Relaxed structures: AlV on amorphous Al2O3

The learned potential PET-MAD made the oxide and the electrode by melting and quenching. DFT then relaxed the atoms toward forces of 0.1 eV/Å.

A periodic stack of oxide and electrode (Al98O87V40), relaxed in r2SCAN:
225
Lattice="10.5 0 0 0 10.5 0 0 0 26.8951" pbc="T T T"
O 7.667 8.634 0.004
Al 10.004 3.469 0.354
O 1.89 6.13 0.489
O 6.839 6.167 0.606
Al 0.257 6.502 0.734
O 9.13 2 1.012
O 1.29 3.346 1.004
O 4.495 1.754 1.096
O 6.592 3.507 1.071
O 4.061 4.641 1.106
O 9.884 5.062 1.335
Al 7.375 1.923 1.366
O 2.291 9.633 1.379
Al 4.983 10.491 1.365
O 6.734 0.263 1.458
Al 9.966 0.477 1.531
O 5.547 8.555 1.536
Al 7.436 9.152 1.715
Al 4.97 3.292 1.822
Al 2.806 5.648 1.868
O 0.227 7.731 2.051
O 0.847 1.174 2.298
Al 6.971 6.117 2.39
O 9.035 9.747 2.436
Al 1.759 8.432 2.538
O 3.072 7.287 2.608
Al 1.381 3 2.748
O 7.762 7.671 2.723
Al 2.391 0.43 2.824
Al 4.726 7.772 2.991
O 4.17 10.454 2.954
O 7.819 4.761 3.108
Al 9.554 4.849 3.069
O 7.507 2.05 3.153
O 5.428 6.169 3.204
O 2.112 4.764 3.254
Al 9.411 8.02 3.319
O 2.727 2.092 3.469
O 5.336 3.526 3.515
O 10.35 3.394 3.611
O 9.712 6.306 3.939
O 1.59 9.618 3.891
Al 7.099 3.525 4.191
O 4.817 8.607 4.536
Al 7.955 1.081 4.586
Al 4.847 4.87 4.625
Al 4.914 10.382 4.587
O 6.535 0.235 4.936
O 9.696 0.685 4.863
O 9.922 8.418 5.036
Al 10.094 2.445 5.148
Al 2.31 5.21 5.084
Al 2.829 2.282 5.237
O 3.771 6.241 5.187
O 8.334 2.741 5.342
Al 0.36 9.892 5.259
O 3.483 3.879 5.439
O 6.382 4.653 5.473
O 3.638 0.698 5.588
Al 10.005 6.66 5.662
O 1.189 2.408 5.757
O 1.026 5.927 5.898
Al 4.488 7.626 5.978
O 8.699 6.049 6.668
O 6.002 7.166 6.688
O 1.168 10.139 6.83
Al 6.939 5.609 6.852
O 3.609 8.669 7.041
Al 2.969 10.315 7.031
Al 6.314 7.715 8.443
V 8.662 6.173 8.671
Al 8.657 8.861 8.664
Al 0.659 10.394 8.668
Al 8.558 1.004 8.887
Al 3.971 0.992 9.146
V 3.872 8.944 9.085
Al 6.286 2.247 9.515
Al 2.362 3.373 9.536
V 4.909 4.707 9.62
V 6.721 5.424 9.565
Al 2.409 6.2 9.581
Al 8.546 3.63 9.677
Al 10.351 7.399 10.016
V 0.206 4.853 10.246
V 0.057 2.134 10.257
Al 6.499 10.015 10.312
V 4.665 7.433 10.498
Al 1.93 8.638 10.793
V 1.983 0.884 10.873
V 9.639 9.959 10.861
V 7.75 7.806 11.07
V 4.29 2.536 11.183
Al 8.149 1.614 11.492
V 8.712 5.833 11.5
V 4.005 10.139 11.479
V 6.462 3.79 11.625
Al 3.643 5.09 11.698
Al 1.631 3.326 12.027
V 5.936 6.346 12.084
V 1.074 6.043 12.177
Al 9.49 3.556 12.516
V 10.122 8.059 12.532
V 5.733 0.999 12.664
V 0.134 1.071 12.659
V 8.219 9.989 12.802
Al 5.835 8.838 12.859
Al 3.515 7.53 13.04
Al 1.85 9.654 13.173
Al 3.096 1.568 13.383
V 4.98 3.652 13.669
Al 7.258 5.035 13.775
V 7.176 2.382 13.913
Al 2.645 4.998 14.016
V 7.874 7.652 13.963
Al 9.753 5.88 14.052
V 0.728 2.953 14.602
Al 10.116 9.52 14.615
V 3.975 9.803 14.628
V 9.266 1.428 14.694
V 5.633 6.886 14.82
V 1.401 7.443 14.76
V 7.052 10.18 14.861
Al 5.17 1.559 15.268
V 1.583 0.751 15.434
Al 8.847 3.768 15.675
V 3.069 3.048 15.843
V 0.848 5.006 15.822
V 5.904 4.134 15.927
V 7.787 5.964 16.183
V 9.798 7.46 16.18
Al 3.647 7.836 16.19
V 3.463 5.325 16.323
Al 7.568 1.78 16.663
Al 7.212 8.377 16.746
V 4.96 9.972 16.742
V 0.184 2.234 16.847
V 1.541 9.364 16.785
Al 9.368 10.287 16.969
Al 5.573 6.382 17.487
Al 1.538 6.816 17.463
Al 2.862 1.192 17.759
Al 1.831 4.048 17.932
Al 9.668 5.159 17.865
Al 5.472 1.758 18.109
V 7.097 4.159 18.136
Al 4.436 4.052 18.232
Al 10.133 8.29 18.581
Al 3.247 8.97 18.582
Al 0.74 0.332 18.907
O 2.731 3.982 19.625
Al 8.832 4.339 20.234
O 3.782 8.648 20.233
Al 2.007 2.368 20.259
O 7.127 4.837 20.285
O 9.578 8.065 20.395
O 6.983 10.019 20.422
O 8.465 2.554 20.611
Al 2.614 5.437 20.638
O 6.415 7.589 20.578
Al 5.431 9.136 20.649
O 0.511 3.204 20.785
Al 7.916 8.528 20.825
O 0.715 0.699 20.865
Al 7.314 1.216 21.027
Al 5.986 5.911 20.999
O 1.803 6.995 20.956
O 4.23 5.772 21.245
Al 9.896 1.866 21.442
O 9.817 5.396 21.44
Al 0.098 7.002 21.471
O 5.843 1.636 21.784
Al 3.189 8.073 21.846
O 2.884 1.743 21.861
O 8.775 0.52 21.991
O 2.075 4.724 22.242
Al 1.744 0.455 22.314
Al 0.381 4.226 22.39
O 4.857 9.193 22.354
O 2.018 9.235 22.452
O 7.886 8.442 22.61
Al 4.46 2.043 22.693
O 6.334 5.889 22.822
O 10.203 2.69 22.989
Al 3.505 5.244 23.127
O 4.647 3.78 23.174
O 0.21 7.397 23.245
O 3.449 7.089 23.323
Al 8.494 9.973 23.351
Al 6.942 7.339 23.672
Al 6.238 4.363 23.756
O 0.918 0.316 23.878
O 7.543 3.208 23.853
Al 0.937 8.955 23.898
Al 5.386 9.862 23.895
O 6.987 0.089 23.974
O 10.24 4.857 24.049
O 4.494 0.952 24.191
Al 9.396 3.292 24.501
Al 9.763 6.453 24.505
O 9.619 9.256 24.511
Al 7.329 1.642 24.717
O 8.062 6.609 24.731
O 5.886 8.313 24.778
O 9.027 1.417 24.904
O 3.034 5.335 24.895
Al 3.203 7.116 25.101
O 2.151 8.605 25.311
Al 0.151 0.905 25.41
O 5.837 4.682 25.466
O 0.366 2.79 25.704
O 3.604 3.04 25.918
Al 4.638 1.539 26.039
O 6.377 1.762 26.115
O 8.693 4.016 26.13
O 10.144 7.222 26.149
O 1.877 0.905 26.21
Al 4.166 4.854 26.177
Al 9.251 8.786 26.174
O 4.439 6.854 26.349
Al 1.995 2.646 26.444
Al 6.049 7.654 26.622
Al 2.594 9.854 26.56
O 4.332 10.238 26.556
Al 7.132 4.616 26.673
O 10.146 10.206 26.81

A periodic stack of oxide and electrode (Al98O87V40), relaxed in r2SCAN:
225
Lattice="10.5 0 0 0 10.5 0 0 0 27.3924" pbc="T T T"
O 6.058 3.754 0.188
O 8.808 4.691 0.231
O 3.368 4.54 0.3
Al 2.639 6.25 0.3
O 3.935 1.598 0.442
Al 5.682 2.063 0.543
O 6.067 6.231 0.468
Al 2.76 2.911 0.676
Al 3.476 10.337 0.715
O 1.681 10.126 0.78
Al 7.208 4.985 1.08
O 0.959 6.325 1.073
Al 5.517 7.888 1.143
Al 1 8.3 1.103
O 9.672 8.482 1.302
Al 9.959 5.485 1.356
O 3.816 7.092 1.516
O 10.16 1.328 1.576
O 4.858 9.704 1.666
O 8.534 6.309 2.091
O 6.081 1.656 2.209
O 2.274 2.752 2.381
Al 0.479 2.612 2.455
O 0.092 4.33 2.505
O 7.975 9.979 2.543
O 6.486 7.913 2.623
Al 8.349 8.175 2.642
O 7.223 4.305 2.707
Al 6.199 10.395 2.717
O 1.731 8.219 2.804
Al 9.232 0.668 3.178
Al 3.085 6.991 3.158
Al 6.536 2.903 3.544
O 2.556 5.335 3.477
Al 7.98 5.672 3.761
O 10.48 1.819 3.914
Al 2.96 3.521 3.918
O 7.883 1.677 3.989
O 4.763 3.256 4.107
Al 0.747 5.24 4.13
O 8.477 7.474 4.27
Al 0.973 8.676 4.336
O 5.747 9.815 4.305
O 10.087 9.796 4.332
Al 5.896 7.888 4.371
O 6.307 6.084 4.534
O 4.052 7.642 4.545
O 9.469 5.069 4.648
O 0.944 6.945 4.949
O 1.417 3.795 4.969
O 3.066 1.894 5.336
O 7.108 3.64 5.318
Al 0.425 2.428 5.444
O 2.106 9.486 5.513
Al 7.751 1.99 5.764
Al 4.655 2.587 5.849
Al 6.296 5.078 5.995
Al 8.221 7.529 6.044
O 6.671 8.345 6.011
Al 6.108 10.094 6.042
O 5.979 1.424 6.077
Al 3.374 8.344 6.071
O 8.127 0.19 6.243
Al 9.845 10.041 6.171
O 9.411 2.845 6.305
O 0.632 0.924 6.404
Al 9.147 4.648 6.369
Al 2.483 0.626 6.463
O 7.844 5.858 6.6
O 9.822 8.246 6.566
O 4.873 4.217 6.683
Al 0.696 7.009 6.806
O 4.434 9.565 6.843
O 10.478 5.458 7.226
O 2.416 7.359 7.205
V 9.984 1.519 8.14
V 8.332 0.386 8.275
Al 4.716 4.707 8.473
Al 3.486 1.92 8.762
Al 4.693 9.578 8.763
Al 2.866 7.031 9.052
Al 5.795 7.153 9.073
V 10.271 5.143 9.206
Al 8.2 3.008 9.293
Al 10.007 9.213 9.563
Al 1.29 0.675 9.764
Al 6.205 1.177 9.777
V 7.196 9.322 9.886
Al 8.457 6.962 10.012
Al 2.444 4.341 10.07
V 6.854 4.901 10.186
Al 0.03 2.818 10.43
V 0.468 6.69 10.374
V 4.905 3.24 10.651
V 1.905 8.833 10.747
V 8.883 0.74 10.812
Al 3.73 0.452 10.936
Al 4.595 5.826 10.984
V 4.306 8.475 11.215
V 8.748 4.738 11.65
V 7.483 2.494 11.802
Al 6.591 7.35 11.949
Al 2.468 6.686 11.987
Al 8.793 8.935 12.005
V 6.234 10.078 12.015
Al 0.867 4.641 12.114
V 2.181 2.162 12.206
V 0.657 10.381 12.215
V 6.173 4.504 12.487
Al 5.171 2.019 12.921
V 3.518 4.259 12.906
Al 9.976 2.282 12.98
V 10.333 7.053 12.954
V 3.274 0.118 13.44
Al 8.148 0.536 13.541
V 4.527 6.516 13.588
V 1.857 8.621 13.568
V 5.041 8.96 13.925
Al 7.801 6.054 13.971
V 7.704 2.985 14.302
Al 9.839 4.665 14.26
V 1.514 3.399 14.361
V 7.413 8.631 14.408
Al 1.934 6.107 14.471
Al 9.935 9.368 14.533
V 1.19 0.847 14.68
V 3.457 2.382 14.755
V 5.666 3.95 14.98
V 5.94 0.832 15.131
V 10.214 7.011 15.552
V 9.762 2.373 15.704
V 3.751 7.73 15.708
V 5.869 6.494 15.758
V 3.589 4.734 15.914
V 1.558 8.83 15.991
Al 3.5 0.14 16.09
V 7.988 0.148 16.186
Al 8.299 4.834 16.408
Al 5.869 8.953 16.56
Al 0.576 4.621 16.654
Al 1.802 2.351 16.835
Al 7.206 2.521 16.946
Al 8.069 7.568 16.91
Al 0.065 0.185 17.058
V 4.498 2.596 17.089
Al 2.04 6.596 17.371
V 5.847 4.755 17.555
V 4.686 6.529 17.855
Al 5.774 0.501 17.964
Al 10.456 8.131 18.008
V 3.262 4.289 18.215
Al 3.448 9.017 18.172
Al 8.336 10.285 18.696
Al 3.136 1.254 18.97
Al 5.49 2.932 19.326
O 3.478 8.736 19.97
O 8.618 0.068 20.427
O 10.336 2.822 20.39
Al 0.624 7.057 20.415
O 6.358 7.297 20.406
Al 5.869 5.37 20.657
O 1.436 5.481 20.745
Al 9.958 1.243 20.869
Al 4.759 7.955 20.929
Al 2.12 9.754 20.946
O 0.416 10.23 20.857
O 5.84 3.466 20.969
O 4.285 6.161 21.121
O 9.452 7.501 21.153
Al 0.564 4.005 21.397
Al 7.707 7.263 21.571
O 1.648 8.014 21.6
Al 9.457 9.291 21.663
Al 2.987 5.112 21.758
O 2.187 3.498 21.992
O 4.98 9.211 22.176
O 6.718 1.074 22.306
O 6.985 5.774 22.297
O 7.764 8.817 22.419
Al 5.624 2.553 22.536
O 2.284 10.455 22.639
O 9.721 1.396 22.686
O 10.196 4.765 22.681
O 4.391 4.023 22.956
Al 6.57 9.954 23.06
O 4.27 1.483 23.239
Al 8.088 1.704 23.32
O 2.825 6.018 23.336
Al 1.931 7.542 23.256
O 10.266 9.443 23.272
Al 2.991 2.715 23.373
Al 3.912 10.108 23.363
O 7.061 3.18 23.523
Al 0.706 0.47 23.628
Al 7.004 4.904 23.866
O 1.479 1.999 24.15
Al 10.186 5.596 24.145
O 2.987 8.611 24.223
O 0.517 7.167 24.269
Al 3.944 5.086 24.37
O 7.818 0.332 24.45
O 5.428 9.832 24.483
O 8.479 5.31 24.773
Al 10.288 8.761 24.89
O 2.984 3.738 25.017
O 5.617 5.114 25.063
Al 1.39 3.144 25.463
O 0.275 4.511 25.515
O 0.588 10.328 25.476
O 8.839 2.521 25.657
Al 3.209 8.145 25.871
O 9.142 8.078 25.937
Al 8.066 1.05 26.012
Al 9.083 4.164 25.987
O 3.767 6.418 26.12
Al 5.773 9.882 26.187
O 6.406 0.983 26.73
O 4.108 9.441 26.676
Al 5.06 5.152 26.834
O 1.929 7.853 27.001
O 9.072 0.111 27.074
O 1.346 2.333 27.07
Al 0.36 0.639 27.313
O 6.735 8.806 27.286
Al 8.572 8.929 27.282

A periodic stack of oxide and electrode (Al98O87V40), relaxed in r2SCAN:
225
Lattice="10.5 0 0 0 10.5 0 0 0 27.4163" pbc="T T T"
O 7.008 4.137 0.041
O 4.85 2.471 0.181
O 10.183 7.407 0.182
O 2.762 0.434 0.254
Al 5.318 4.198 0.341
Al 5.838 8.661 0.339
O 5.95 10.377 0.339
O 0.483 1.678 0.475
Al 0.736 3.419 0.841
Al 2.546 5.368 0.825
O 7.549 8.167 0.79
Al 5.83 1.316 1.202
O 4.379 8.278 1.229
O 1.167 9.238 1.152
Al 8.005 3.615 1.349
Al 1.342 0.446 1.605
O 2.393 3.639 1.627
O 7.522 1.883 1.716
O 9.763 3.9 1.719
O 1.791 6.395 2.015
Al 0.529 7.724 1.969
O 5.018 4.307 2.154
O 4.713 1.54 2.649
O 7.68 4.789 2.62
O 9.395 6.98 2.604
Al 7.837 7.904 2.588
O 10.236 0.663 2.716
Al 3.772 3.116 2.651
O 6.228 7.092 2.778
Al 8.488 0.882 2.913
Al 4.628 7.916 2.889
Al 9.415 5.184 3.111
Al 6.108 5.341 3.096
O 7.837 9.696 3.118
O 2.186 0.708 3.157
Al 3.823 0.417 3.733
O 1.153 8.049 3.747
O 3.765 6.718 3.808
Al 1.986 6.405 3.854
O 0.554 5.265 4.005
O 4.625 9.359 3.952
Al 0.629 0.702 4.31
O 3.363 3.278 4.343
O 8.196 1.802 4.452
O 0.49 2.402 4.814
O 5.821 5.276 4.798
O 7.853 7.666 4.781
O 8.891 4.699 4.862
Al 8.072 9.388 4.896
O 9.727 9.917 5.043
Al 0.528 8.711 5.29
Al 1.762 3.77 5.379
O 2.496 5.503 5.436
O 4.038 0.881 5.459
Al 9.399 3.025 5.451
Al 4.249 5.998 5.527
Al 10.238 5.665 5.639
Al 6.86 6.506 5.649
O 1.563 10.225 5.551
Al 5.105 9.202 5.738
Al 4.193 2.634 5.821
O 6.71 10.249 5.752
Al 7.158 1.551 5.942
O 5.385 7.465 5.921
O 0.028 7.277 6.098
O 5.876 2.756 6.341
O 0.275 4.162 6.46
O 2.674 2.857 6.691
Al 2.82 0.224 6.76
O 3.672 9.142 6.763
O 8.482 2.333 6.858
O 4.543 5.032 7.108
O 7.312 5.601 7.065
Al 6.13 4.271 7.651
Al 0.123 4.227 8.314
Al 2.857 8.621 8.345
Al 2.486 2.633 8.511
Al 8.287 5.681 8.627
Al 0.715 10.47 8.611
Al 8.546 2.582 8.723
Al 3.782 5.14 8.815
Al 1.274 6.489 8.786
Al 6.458 0.505 9.379
Al 9.921 8.107 9.449
Al 7.342 8.607 9.508
V 3.056 0.44 9.707
Al 4.813 2.672 9.926
V 9.041 0.053 9.996
Al 4.795 9.132 9.953
V 0.439 2.086 10.146
Al 5.561 6.582 10.161
V 1.714 4.399 10.293
V 6.766 4.351 10.403
V 2.97 7.165 10.617
Al 9.368 4.357 10.768
V 7.498 2.077 11.105
V 8.064 6.707 11.079
Al 1.035 9.884 11.084
V 0.705 6.533 11.389
Al 3.954 4.832 11.612
Al 2.86 2.296 11.668
V 5.214 0.75 11.764
V 7.473 10.094 11.973
V 5.988 8.211 12.053
Al 9.6 8.588 12.127
Al 3.389 9.545 12.113
Al 9.63 1.144 12.302
V 0.539 3.491 12.411
V 5.783 3.058 12.464
V 3.923 7.174 12.927
Al 6.498 5.623 12.958
V 9.496 5.906 12.976
V 8.315 3.609 13.27
V 1.457 8.262 13.336
V 1.643 0.665 13.447
V 1.84 5.566 13.355
Al 7.907 7.859 13.92
V 5.814 9.631 13.9
Al 4.384 1.568 14.129
V 7.333 1.365 14.189
Al 2.163 3.108 14.317
Al 4.2 4.925 14.383
V 9.362 10.016 14.421
V 10.294 1.831 14.619
V 3.484 9.549 14.75
V 10.405 4.454 14.77
V 5.613 7.236 14.931
V 6.279 3.561 15.127
V 0.04 6.988 15.06
V 7.969 5.552 15.297
V 2.911 7.2 15.351
V 0.992 9.554 15.585
V 8.607 3.29 15.912
V 2.322 1.1 15.951
V 2.023 5.121 16.022
Al 7.227 9.646 16.113
V 4.875 0.437 16.317
V 9.387 0.672 16.489
Al 3.993 3.135 16.621
V 4.75 5.802 16.836
V 5.049 8.396 16.837
Al 0.667 3.015 16.927
V 9.738 5.515 17.024
Al 9.456 8.541 17.003
Al 6.901 1.706 17.095
Al 7.187 7.104 17.386
Al 1.29 7.308 17.444
Al 2.9 9.482 17.359
Al 6.946 4.447 17.623
Al 0.704 0.1 18.148
Al 9.037 2.586 18.392
Al 2.439 5.171 18.536
Al 5.506 10.062 18.642
Al 3.89 7.39 18.803
O 8.786 2.902 20.165
Al 7.377 4.039 20.176
O 1.827 5.059 20.377
Al 0.871 9.573 20.502
O 5.277 10.339 20.451
O 3.581 7.921 20.566
Al 2.075 6.835 20.696
O 0.476 7.729 20.809
O 0.764 2.453 21.234
O 6.133 2.955 21.23
O 7.791 5.561 21.174
Al 9.214 6.931 21.286
O 2.455 10.331 21.304
O 10.219 0.092 21.431
Al 6.179 1.102 21.396
Al 9.519 1.846 21.414
Al 3.988 9.432 21.432
O 7.861 0.782 21.607
O 3.186 2.803 21.647
O 8.264 8.307 21.604
Al 1.71 3.88 21.652
Al 2.002 1.384 21.964
Al 4.694 3.593 22.066
O 4.962 5.346 22.112
Al 8.752 9.846 22.12
O 2.404 6.582 22.495
Al 6.702 5.683 22.6
O 9.903 6.284 22.783
O 5.242 0.855 22.857
O 9.387 2.643 23.001
Al 4.148 6.787 23.117
O 4.221 8.742 23.084
O 1.012 8.826 23.346
Al 0.924 7.139 23.355
O 1.647 3.946 23.498
O 1.299 1.231 23.602
O 6.032 7.001 23.552
O 9.121 10.079 23.85
O 4.638 3.387 23.878
O 7.641 4.835 23.854
Al 0.32 2.754 24.191
Al 0.471 10.209 24.157
Al 5.418 1.85 24.269
Al 8.328 3.22 24.302
Al 9.279 5.773 24.434
Al 3.109 4.146 24.615
Al 4.645 9.714 24.577
O 7.166 1.865 24.74
O 3.666 5.93 24.717
O 6.518 9.53 24.825
O 0.418 6.498 24.946
O 9.717 4.117 25.018
Al 6.728 7.731 24.957
Al 7.968 0.185 25.052
O 4.404 0.859 25.292
O 9.857 1.621 25.322
O 8.364 7.24 25.418
O 3.658 8.829 25.779
O 2.722 3.023 25.89
O 0.957 9.972 25.909
Al 3.938 6.97 26.232
O 5.695 7.458 26.366
Al 10.296 0.607 26.632
Al 3.528 1.658 26.637
Al 0.76 6.466 26.61
O 8.821 10.021 26.563
Al 8.785 8.212 26.941
O 2.295 7.24 26.967
Al 2.299 9.233 26.992
O 1.096 4.871 27.279
O 4.088 5.407 27.341

A periodic stack of oxide and electrode (Al98O87V40), relaxed in r2SCAN:
225
Lattice="10.5 0 0 0 10.5 0 0 0 28.1678" pbc="T T T"
Al 3.661 1.289 0.146
O 4.57 2.815 0.13
O 4.967 10.49 0.43
Al 9.112 5.41 0.521
Al 1.979 5.498 0.511
O 5.546 7.612 0.464
Al 4.286 8.873 0.623
Al 6.203 3.236 0.721
O 8.637 3.657 0.694
Al 9.657 9.686 0.669
Al 6.675 0.04 0.844
O 9.828 0.902 0.906
O 7.1 1.732 0.917
O 7.87 6.41 1.023
O 0.278 5.221 1.088
O 2.275 7.134 1.105
O 1.01 9.442 1.165
Al 1.169 0.851 1.489
Al 8.859 2.156 1.695
O 5.749 4.707 1.669
Al 6.341 6.546 1.824
O 2.986 1.392 1.969
O 2.471 4.594 2.093
O 9.249 8.938 2.171
O 3.842 9.005 2.335
O 0.324 2.552 2.411
O 6.623 9.817 2.481
Al 0.738 4.281 2.592
Al 4.19 4.769 2.597
Al 2.964 7.505 2.71
O 4.398 6.469 2.877
O 0.857 0.19 3.239
Al 0.277 9.013 3.171
O 8.127 2.056 3.253
O 7.003 7.362 3.346
Al 7.971 8.942 3.397
Al 3.619 1.978 3.502
Al 5.072 9.658 3.466
O 1.512 7.774 3.695
O 5.033 0.919 3.829
O 4.458 3.554 3.845
Al 0.623 1.723 4.003
O 10.394 4.531 4.066
Al 6.822 1.387 4.168
O 2.18 2.475 4.524
O 9.464 8.672 4.478
O 5.099 8.598 4.803
O 7.605 10.405 4.821
Al 6.114 7.218 4.886
O 2.257 5.59 5.285
O 10.3 1.219 5.428
O 6.504 2.587 5.44
Al 1.439 7.111 5.43
Al 5.235 3.888 5.514
O 5.804 5.569 5.458
Al 2.231 3.922 5.716
Al 9.966 4.825 5.721
Al 8.903 0.238 5.949
O 10.285 6.54 6.018
Al 9.153 7.891 6.023
O 7.515 7.259 6.11
O 1.561 8.55 6.356
O 0.62 3.624 6.548
O 3.774 3.689 6.55
O 8.381 4.531 6.507
Al 7.484 2.997 6.887
Al 0.04 2.01 7.031
Al 6.946 5.704 6.971
O 9.459 9.391 6.975
O 8.701 1.723 7.125
O 6.1 4.005 7.432
Al 0.782 9.388 7.633
O 0.967 0.732 7.815
Al 4.441 3.895 8.283
Al 4.205 1.114 8.761
Al 6.616 0.439 9.083
Al 5.716 6.6 9.263
Al 1.584 0.654 9.6
Al 2.2 5.84 9.599
Al 9.303 9.921 9.745
V 3.119 8.504 9.96
V 0.739 8.325 10.118
Al 8.406 2.348 10.305
V 3.206 2.87 10.4
Al 0.568 2.993 10.417
Al 5.834 2.64 10.512
V 7.608 4.962 10.519
Al 5.628 8.994 10.575
Al 7.962 7.738 10.673
V 4.312 4.977 10.882
Al 10.211 6.052 10.95
V 4.086 0.582 11.315
V 7.537 10.467 11.43
V 9.981 0.88 11.799
V 2.028 7.188 11.784
Al 1.802 9.852 11.896
V 5.664 6.616 11.968
Al 1.721 4.579 12.121
V 9.42 3.957 12.182
V 9.97 8.648 12.326
V 6.496 4.408 12.394
Al 4.081 8.651 12.554
V 1.93 2.01 12.76
V 4.732 2.238 12.848
Al 7.572 2.158 12.902
Al 8.308 6.328 12.881
V 6.922 8.437 13.31
V 5.88 0.107 13.481
V 3.916 4.349 13.471
V 0.22 6.079 13.859
Al 8.483 10.458 13.903
V 3.185 0.123 13.951
V 3.3 6.36 13.951
V 0.536 10.235 14.025
Al 9.977 2.229 14.126
V 1.849 8.235 14.14
V 8.351 4.233 14.405
Al 6.016 5.937 14.508
V 5.91 3.214 14.732
V 9.493 8.24 14.697
V 1.66 4.063 14.863
V 4.878 8.435 14.996
V 3.602 2.371 15.222
V 8.468 6.437 15.609
Al 1.246 1.478 15.699
V 7.608 1.828 15.734
V 7.122 9.276 15.805
V 5.243 0.525 15.93
V 4.153 4.88 16.169
V 10.02 3.845 16.283
V 0.337 6.466 16.344
V 3.119 10.143 16.322
Al 0.797 9.081 16.383
V 9.381 0.427 16.491
V 7.096 4.414 16.477
Al 2.926 7.346 16.456
Al 6.289 6.801 17.074
Al 5.364 2.732 17.266
V 2.718 2.423 17.383
Al 9.026 8.324 17.364
Al 5.139 8.979 17.59
Al 1.694 4.801 17.743
Al 7.085 0.372 17.958
Al 8.89 5.54 18.025
Al 8.253 2.748 18.199
Al 0.278 2.369 18.338
Al 1.496 0.152 18.368
Al 4.303 0.735 18.633
Al 3.896 6.455 18.718
Al 5.974 4.766 18.839
Al 1.139 7.681 18.776
Al 3.608 3.685 19.324
Al 3.318 8.972 19.367
O 8.957 5.554 19.812
Al 9.67 4.025 20.569
O 0.494 7.828 20.613
Al 9.694 6.673 20.922
O 0.163 2.575 21.098
O 3.249 3.5 21.084
O 0.197 5.275 21.492
Al 1.875 2.471 21.738
Al 4.687 4.685 21.68
O 6.3 5.682 21.723
O 8.424 7.604 21.719
O 8.514 0.362 21.765
O 8.411 3.5 21.835
O 1.971 0.779 21.98
Al 9.263 1.87 22.019
Al 1.15 8.405 22.175
O 3.423 5.801 22.366
Al 8.638 9.287 22.395
Al 1.671 5.296 22.504
O 2.801 8.868 22.521
Al 7.184 4.452 22.67
Al 6.924 7.073 22.747
O 5.638 3.599 22.914
O 10.339 9.225 23.038
Al 3.143 0.176 23.073
O 1.621 3.621 23.135
O 1.347 6.9 23.269
Al 3.496 7.375 23.343
O 5.279 7.552 23.35
O 7.337 8.838 23.521
O 3.602 1.889 23.659
O 9.609 1.957 23.761
O 7.711 5.758 23.861
Al 5.236 2.389 24.212
O 4.359 10.007 24.172
Al 5.772 8.988 24.294
O 6.717 1.548 24.605
Al 2.746 3.387 24.586
Al 10.378 3.198 24.829
O 10.209 4.971 24.755
Al 10.479 9.271 24.81
Al 8.386 1.288 24.937
O 2.413 5.196 24.958
Al 0.925 6.302 25.066
O 10.033 7.522 25.111
O 3.201 7.713 25.101
Al 8.773 6.16 25.316
O 1.446 10.086 25.338
O 4.365 3.415 25.413
O 8.984 10.128 25.402
O 1.408 2.548 25.493
Al 3.686 9.43 25.868
O 9.045 2.58 26.019
O 5.471 8.809 26.051
Al 3.218 6.238 26.213
O 7.658 7.405 26.207
Al 1.879 1.034 26.294
O 5.018 5.976 26.395
O 3.598 0.683 26.464
Al 8.565 8.851 26.647
O 8.937 5.252 26.897
O 1.48 6.695 26.869
Al 6.013 7.323 26.894
Al 4.732 4.166 26.967
Al 8.239 3.652 27.102
O 6.526 3.842 27.222
O 10.167 8.68 27.436
O 3.081 8.807 27.499
O 3.177 4.933 27.552
O 1.802 1.294 28.023
Al 1.43 8.221 28.011
O 7.899 9.711 28.037
